Relaxed structures: I-42d CuBSe2(110) on Cmce FeSi2(010)

2 cells of CuBSe2(110) on 1 of FeSi2(010), with [1-10] along [001]; the film is strained by +3.8% and +1.6% in the plane and −1.2% along its normal. The learned potential PET-MAD placed the film on the substrate, for up to three pairs of terminations. DFT then relaxed up to 6 Å on each side of the interface, with the rest of the substrate held and the rest of the film rigid, and the same atoms of each slab alone.

The interface (20 B, 20 Cu, 48 Fe, 40 Se and 96 Si atoms), relaxed in r2SCAN+rVV10:
224
Lattice="7.7428 0 0 0 9.7996 0 0 0 56" pbc="T T F"
Si 2.115 1.288 7.048
Si 1.759 3.605 7.044
Fe 7.724 2.141 7.355
Fe 3.892 2.757 7.361
Si 5.615 1.216 7.614
Si 6.005 3.678 7.615
Fe 1.499 0.002 8.792
Fe 2.372 4.897 8.788
Si 3.567 1.244 8.998
Si 0.306 3.652 8.992
Si 0.396 6.089 9.008
Si 3.479 8.603 9.004
Si 7.352 1.222 9.348
Si 4.264 3.676 9.347
Si 4.258 6.197 9.27
Si 7.357 8.507 9.278
Fe 6.223 4.95 9.618
Fe 5.391 9.748 9.62
Si 1.772 1.236 10.736
Si 2.103 3.664 10.731
Si 2.129 6.145 10.735
Si 1.746 8.553 10.737
Fe 3.866 2.138 11.104
Fe 0.006 2.765 11.102
Fe 7.739 7.009 11.095
Fe 3.879 7.691 11.097
Si 5.976 1.234 11.414
Si 5.635 3.668 11.413
Si 5.601 6.153 11.43
Si 6.015 8.549 11.433
Fe 2.413 0.002 12.579
Fe 1.458 4.897 12.579
Si 0.385 1.257 12.815
Si 3.487 3.643 12.815
Si 3.487 6.157 12.815
Si 0.385 8.543 12.815
Si 4.256 1.257 13.177
Si 7.358 3.643 13.177
Si 7.358 6.157 13.177
Si 4.256 8.543 13.177
Fe 6.291 0 13.435
Fe 5.323 4.9 13.435
Si 2.114 1.241 14.577
Si 1.758 3.659 14.577
Si 1.758 6.141 14.577
Si 2.114 8.559 14.577
Fe 0 2.123 14.92
Fe 3.871 2.776 14.92
Fe 3.871 7.023 14.92
Fe 0 7.676 14.92
Si 5.629 1.241 15.262
Si 5.985 3.659 15.262
Si 5.985 6.141 15.262
Si 5.629 8.559 15.262
Fe 1.452 0 16.405
Fe 2.42 4.9 16.405
Si 3.487 1.257 16.663
Si 0.385 3.643 16.663
Si 0.385 6.157 16.663
Si 3.487 8.543 16.663
Si 7.358 1.257 17.024
Si 4.256 3.643 17.024
Si 4.256 6.157 17.024
Si 7.358 8.543 17.024
Fe 5.323 0 17.282
Fe 6.291 4.9 17.282
Si 1.758 1.241 18.425
Si 2.114 3.659 18.425
Si 2.114 6.141 18.425
Si 1.758 8.559 18.425
Fe 3.871 2.123 18.767
Fe 0 2.776 18.767
Fe 0 7.023 18.767
Fe 3.871 7.676 18.767
Si 5.985 1.241 19.109
Si 5.629 3.659 19.109
Si 5.629 6.141 19.109
Si 5.985 8.559 19.109
Fe 2.42 0 20.252
Fe 1.452 4.9 20.252
Si 0.385 1.257 20.51
Si 3.487 3.643 20.51
Si 3.487 6.157 20.51
Si 0.385 8.543 20.51
Si 4.256 1.257 20.872
Si 7.358 3.643 20.872
Si 7.358 6.157 20.872
Si 4.256 8.543 20.872
Fe 6.291 0 21.129
Fe 5.323 4.9 21.129
Si 2.114 1.241 22.272
Si 1.758 3.659 22.272
Si 1.758 6.141 22.272
Si 2.114 8.559 22.272
Fe 0 2.123 22.614
Fe 3.871 2.776 22.614
Fe 3.871 7.023 22.614
Fe 0 7.676 22.614
Si 5.629 1.241 22.957
Si 5.985 3.659 22.957
Si 5.985 6.141 22.957
Si 5.629 8.559 22.957
Fe 1.452 0 24.1
Fe 2.42 4.9 24.1
Si 3.487 1.257 24.357
Si 0.385 3.643 24.357
Si 0.385 6.157 24.357
Si 3.487 8.543 24.357
Si 7.349 1.264 24.721
Si 4.254 3.636 24.724
Si 4.253 6.153 24.721
Si 7.358 8.547 24.718
Fe 5.325 0.004 24.976
Fe 6.28 4.895 24.978
Si 1.74 1.25 26.105
Si 2.129 3.647 26.115
Si 2.112 6.128 26.119
Si 1.766 8.556 26.099
Fe 7.742 7.023 26.443
Fe 3.865 2.114 26.508
Fe 7.738 2.796 26.465
Fe 3.872 7.66 26.463
Si 6.009 1.249 26.827
Si 5.594 3.651 26.818
Si 5.633 6.134 26.812
Si 5.976 8.555 26.8
Fe 2.4 0.012 27.879
Fe 1.475 4.849 27.914
Si 0.43 1.257 28.226
Si 3.438 6.12 28.207
Si 0.442 8.584 28.156
Si 3.454 3.654 28.288
Si 7.309 3.759 28.53
Si 4.29 1.127 28.593
Si 7.454 6.2 28.551
Si 4.163 8.517 28.586
Fe 5.329 4.922 28.826
Fe 6.303 9.746 28.754
Si 1.71 5.948 29.99
Si 2.109 8.556 29.956
Fe 3.865 6.939 30.247
Fe 7.703 7.814 30.183
Si 6.016 6.328 30.429
Si 5.53 8.655 30.585
Cu 4.656 4.675 31.381
Se 3.536 1.471 31.489
Cu 1.353 0.137 31.61
B 5.16 0.323 31.984
Se 6.96 1.516 31.971
B 1.344 5.438 31.995
Se 7.472 6.601 32.239
Se 3.151 6.45 32.382
Se 1.266 3.896 33.429
Cu 3.412 2.772 33.533
B 7.221 2.732 33.623
Se 5.042 9.001 33.749
Se 5.49 4.003 33.796
B 3.364 7.799 33.943
Se 1.616 9.018 33.948
Cu 7.163 7.988 34.095
Se 7.43 1.622 35.416
Cu 1.396 5.162 35.489
Se 3.507 6.434 35.514
B 1.418 0.415 35.617
B 5.255 5.231 35.564
Cu 5.306 0.503 35.703
Se 3.157 1.633 35.741
Se 7.039 6.403 35.807
Se 5.102 4.024 37.284
Se 1.23 8.924 37.284
B 3.356 2.809 37.449
Cu 7.221 2.837 37.447
Cu 3.35 7.737 37.447
B 7.227 7.709 37.449
Se 1.609 4.023 37.611
Se 5.481 8.923 37.611
Se 3.547 1.572 39.125
Se 7.418 6.472 39.125
Cu 1.42 0.387 39.291
B 5.293 0.36 39.289
B 1.422 5.26 39.289
Cu 5.291 5.287 39.291
Se 7.039 1.576 39.451
Se 3.168 6.476 39.451
Se 1.23 4.024 40.967
Se 5.102 8.924 40.967
Cu 3.35 2.837 41.13
B 7.227 2.809 41.132
B 3.356 7.709 41.132
Cu 7.221 7.737 41.13
Se 5.481 4.023 41.293
Se 1.609 8.923 41.293
Se 7.418 1.572 42.808
Se 3.547 6.472 42.808
B 1.422 0.36 42.972
Cu 5.291 0.387 42.974
Cu 1.42 5.287 42.974
B 5.293 5.26 42.972
Se 3.168 1.576 43.134
Se 7.039 6.476 43.134
Se 5.113 4.006 44.656
Se 1.242 8.905 44.656
B 3.353 2.808 44.804
Cu 7.268 2.844 44.821
Cu 3.397 7.743 44.821
B 7.224 7.708 44.804
Se 1.629 4.051 44.965
Se 5.5 8.951 44.965
Se 3.539 1.576 46.471
Se 7.411 6.476 46.471
B 5.317 0.413 46.654
B 1.445 5.313 46.654
Cu 1.525 0.17 46.787
Cu 5.396 5.069 46.787
Se 7.121 1.559 46.853
Se 3.25 6.459 46.853
B 7.093 3.209 48.003
B 3.221 8.109 48.003
Cu 3.52 3.29 48.064
Cu 7.391 8.189 48.064
Se 1.175 4.155 48.341
Se 5.047 9.055 48.341
Se 5.597 4.006 48.929
Se 1.726 8.906 48.929

The strained slab of I-42d CuBSe2(110) alone (20 B, 20 Cu and 40 Se atoms), relaxed in r2SCAN+rVV10:
80
Lattice="7.7428 0 0 0 9.7996 0 0 0 30.72" pbc="T T F"
Se 3.522 1.485 6.627
Se 7.391 6.384 6.625
Se 6.848 1.635 7.232
Se 2.975 6.534 7.233
Cu 1.448 0.757 7.483
Cu 5.319 5.656 7.483
B 5 0.703 7.607
B 1.126 5.603 7.608
Se 1.183 3.928 8.726
Se 5.055 8.828 8.725
Cu 3.341 2.548 8.752
Cu 7.216 7.446 8.751
B 7.13 2.789 8.921
B 3.26 7.689 8.922
Se 5.357 3.949 9.101
Se 1.487 8.849 9.1
Se 7.305 1.521 10.604
Se 3.434 6.421 10.604
Cu 5.203 0.328 10.747
Cu 1.332 5.228 10.747
B 1.284 0.284 10.766
B 5.155 5.184 10.766
Se 3.044 1.488 10.906
Se 6.915 6.388 10.907
Se 4.979 3.949 12.435
Se 1.107 8.849 12.435
B 3.233 2.734 12.6
Cu 7.098 2.762 12.598
B 7.104 7.634 12.6
Cu 3.227 7.661 12.598
Se 1.486 3.948 12.762
Se 5.358 8.848 12.762
Se 3.424 1.497 14.276
Se 7.295 6.397 14.276
Cu 1.297 0.312 14.442
B 5.171 0.285 14.44
B 1.299 5.184 14.44
Cu 5.168 5.212 14.442
Se 6.916 1.5 14.602
Se 3.045 6.4 14.602
Se 1.107 3.949 16.118
Se 4.979 8.849 16.118
B 7.104 2.734 16.283
Cu 3.227 2.762 16.281
B 3.233 7.634 16.283
Cu 7.098 7.661 16.281
Se 5.358 3.948 16.445
Se 1.486 8.848 16.445
Se 7.295 1.497 17.959
Se 3.424 6.397 17.959
B 1.299 0.285 18.123
Cu 5.168 0.312 18.125
Cu 1.297 5.212 18.125
B 5.171 5.184 18.123
Se 3.045 1.5 18.285
Se 6.916 6.4 18.285
Se 4.99 3.93 19.807
Se 1.119 8.83 19.807
B 3.23 2.733 19.955
Cu 7.145 2.768 19.972
B 7.102 7.632 19.955
Cu 3.274 7.668 19.972
Se 1.506 3.976 20.116
Se 5.378 8.876 20.116
Se 3.416 1.501 21.622
Se 7.288 6.401 21.622
B 5.194 0.338 21.805
B 1.323 5.238 21.805
Cu 1.402 0.095 21.938
Cu 5.274 4.994 21.938
Se 6.998 1.484 22.005
Se 3.127 6.384 22.005
B 6.97 3.134 23.154
Cu 3.397 3.214 23.215
B 3.099 8.034 23.154
Cu 7.268 8.114 23.215
Se 1.052 4.08 23.492
Se 4.924 8.98 23.492
Se 5.474 3.931 24.08
Se 1.603 8.831 24.08

The interface (20 B, 20 Cu, 48 Fe, 40 Se and 96 Si atoms), relaxed in r2SCAN+rVV10:
224
Lattice="7.7428 0 0 0 9.7996 0 0 0 56" pbc="T T F"
Fe 1.546 9.797 6.987
Si 3.542 1.174 7.153
Si 3.542 8.621 7.154
Si 7.362 1.242 7.465
Si 7.357 8.551 7.466
Fe 5.421 0 7.807
Si 1.776 1.273 8.826
Si 1.774 8.525 8.826
Si 2.172 3.665 8.899
Si 2.174 6.131 8.896
Fe 3.91 2.143 9.194
Fe 0.056 2.758 9.23
Fe 0.058 7.04 9.229
Fe 3.909 7.66 9.194
Si 5.63 3.709 9.404
Si 5.63 6.094 9.404
Si 6.017 1.262 9.546
Si 6.016 8.539 9.547
Fe 2.405 -0.001 10.678
Fe 1.46 4.9 10.71
Si 0.382 1.253 10.915
Si 3.539 3.656 10.916
Si 3.539 6.146 10.915
Si 0.384 8.548 10.915
Si 4.248 1.259 11.266
Si 7.335 3.649 11.262
Si 7.335 6.15 11.261
Si 4.248 8.541 11.27
Fe 5.359 4.899 11.555
Fe 6.277 9.797 11.551
Si 2.11 1.243 12.671
Si 1.764 3.659 12.666
Si 1.766 6.14 12.667
Si 2.112 8.556 12.671
Fe 0 2.123 13.008
Fe 3.871 2.776 13.008
Fe 3.871 7.023 13.008
Fe 0 7.676 13.008
Si 5.629 1.241 13.35
Si 5.985 3.659 13.35
Si 5.985 6.141 13.35
Si 5.629 8.559 13.35
Fe 1.452 0 14.493
Fe 2.42 4.9 14.493
Si 3.487 1.257 14.75
Si 0.385 3.643 14.75
Si 0.385 6.157 14.75
Si 3.487 8.543 14.75
Si 7.358 1.257 15.112
Si 4.256 3.643 15.112
Si 4.256 6.157 15.112
Si 7.358 8.543 15.112
Fe 5.323 0 15.37
Fe 6.291 4.9 15.37
Si 1.758 1.241 16.513
Si 2.114 3.659 16.513
Si 2.114 6.141 16.513
Si 1.758 8.559 16.513
Fe 3.871 2.123 16.855
Fe 0 2.776 16.855
Fe 0 7.023 16.855
Fe 3.871 7.676 16.855
Si 5.985 1.241 17.197
Si 5.629 3.659 17.197
Si 5.629 6.141 17.197
Si 5.985 8.559 17.197
Fe 2.42 0 18.34
Fe 1.452 4.9 18.34
Si 0.385 1.257 18.598
Si 3.487 3.643 18.598
Si 3.487 6.157 18.598
Si 0.385 8.543 18.598
Si 4.256 1.257 18.96
Si 7.358 3.643 18.96
Si 7.358 6.157 18.96
Si 4.256 8.543 18.96
Fe 6.291 0 19.217
Fe 5.323 4.9 19.217
Si 2.114 1.241 20.36
Si 1.758 3.659 20.36
Si 1.758 6.141 20.36
Si 2.114 8.559 20.36
Fe 0 2.123 20.702
Fe 3.871 2.776 20.702
Fe 3.871 7.023 20.702
Fe 0 7.676 20.702
Si 5.629 1.241 21.045
Si 5.985 3.659 21.045
Si 5.985 6.141 21.045
Si 5.629 8.559 21.045
Fe 1.452 0 22.187
Fe 2.42 4.9 22.187
Si 3.487 1.257 22.445
Si 0.385 3.643 22.445
Si 0.385 6.157 22.445
Si 3.487 8.543 22.445
Si 7.358 1.257 22.807
Si 4.256 3.643 22.807
Si 4.256 6.157 22.807
Si 7.358 8.543 22.807
Fe 5.323 0 23.065
Fe 6.291 4.9 23.065
Si 1.758 1.241 24.207
Si 2.114 3.659 24.207
Si 2.114 6.141 24.207
Si 1.758 8.559 24.207
Fe 3.871 2.123 24.55
Fe 0 2.776 24.55
Fe 0 7.023 24.55
Fe 3.871 7.676 24.55
Si 5.993 1.236 24.899
Si 5.626 3.661 24.891
Si 5.621 6.144 24.891
Si 5.987 8.556 24.897
Fe 1.45 4.91 26.023
Fe 2.404 9.791 25.998
Si 0.422 1.252 26.323
Si 3.477 3.661 26.276
Si 3.467 6.167 26.309
Si 0.434 8.551 26.314
Si 4.189 1.231 26.629
Si 7.358 3.662 26.642
Si 7.354 6.159 26.65
Si 4.212 8.537 26.658
Fe 5.322 4.916 26.913
Fe 6.294 9.769 26.964
Si 1.751 3.675 28.032
Si 1.718 6.172 28.077
Si 2.119 8.601 28.147
Si 2.083 1.201 28.163
Fe 7.693 2.19 28.339
Fe 3.842 2.753 28.322
Fe 7.689 7.656 28.335
Fe 3.845 7.019 28.392
Si 5.582 1.349 28.568
Si 5.952 3.665 28.725
Si 5.562 8.469 28.694
Si 6.002 6.14 28.78
Fe 2.32 4.932 29.886
Si 0.354 3.675 30.016
Si 0.318 6.287 30.214
Si 4.11 3.45 30.375
Si 4.241 6.038 30.415
Fe 6.196 4.786 30.713
Se 6.006 8.81 31.603
B 7.62 7.549 31.921
Cu 3.881 7.734 32.01
Cu 7.602 2.933 32.128
Se 2.045 4.112 32.144
Se 1.652 8.847 32.061
B 3.658 2.885 32.264
Se 5.496 3.927 32.693
Cu 5.757 0.181 33.686
Se 3.616 1.381 33.655
B 1.861 0.199 33.784
Se 7.466 6.504 33.776
Se 0.092 1.455 34.009
Cu 1.822 5.413 34.11
B 5.773 5.358 34.129
Se 3.995 6.502 34.121
Se 2.047 8.899 35.577
Cu 3.79 2.693 35.68
B 7.666 2.734 35.738
Se 5.922 3.955 35.692
B 3.783 7.717 35.779
Cu 7.672 7.746 35.789
Se 1.691 3.928 35.927
Se 5.537 8.915 35.9
Se 7.49 1.529 37.438
Se 3.619 6.428 37.438
Cu 1.867 0.341 37.602
B 5.745 0.314 37.604
B 1.873 5.214 37.604
Cu 5.739 5.241 37.602
Se 3.998 1.528 37.765
Se 0.127 6.428 37.765
Se 2.064 3.977 39.279
Se 5.936 8.877 39.279
B 3.811 2.764 39.443
Cu 7.68 2.792 39.445
Cu 3.809 7.692 39.445
B 7.683 7.664 39.443
Se 5.557 3.98 39.605
Se 1.685 8.88 39.605
Se 3.619 1.529 41.121
Se 7.49 6.428 41.121
B 1.873 0.314 41.287
Cu 5.739 0.341 41.285
Cu 1.867 5.241 41.285
B 5.745 5.214 41.287
Se 0.127 1.528 41.448
Se 3.998 6.428 41.448
Se 5.936 3.977 42.962
Se 2.064 8.877 42.962
Cu 3.809 2.792 43.128
B 7.683 2.764 43.126
B 3.811 7.664 43.126
Cu 7.68 7.692 43.128
Se 1.685 3.98 43.288
Se 5.557 8.88 43.288
Se 7.502 1.51 44.811
Se 3.631 6.41 44.811
Cu 1.914 0.348 44.975
B 5.742 0.313 44.959
B 1.871 5.212 44.959
Cu 5.786 5.248 44.975
Se 4.018 1.556 45.12
Se 0.147 6.455 45.12
Se 2.057 3.981 46.625
Se 5.928 8.881 46.625
B 3.834 2.818 46.808
B 7.706 7.718 46.808
Cu 0.043 2.574 46.942
Cu 3.914 7.474 46.942
Se 5.639 3.963 47.008
Se 1.768 8.863 47.008
B 1.739 0.714 48.158
Cu 5.909 0.794 48.218
B 5.61 5.614 48.158
Cu 2.037 5.694 48.218
Se 3.564 1.66 48.495
Se 7.436 6.56 48.495
Se 0.243 1.511 49.083
Se 4.115 6.41 49.083
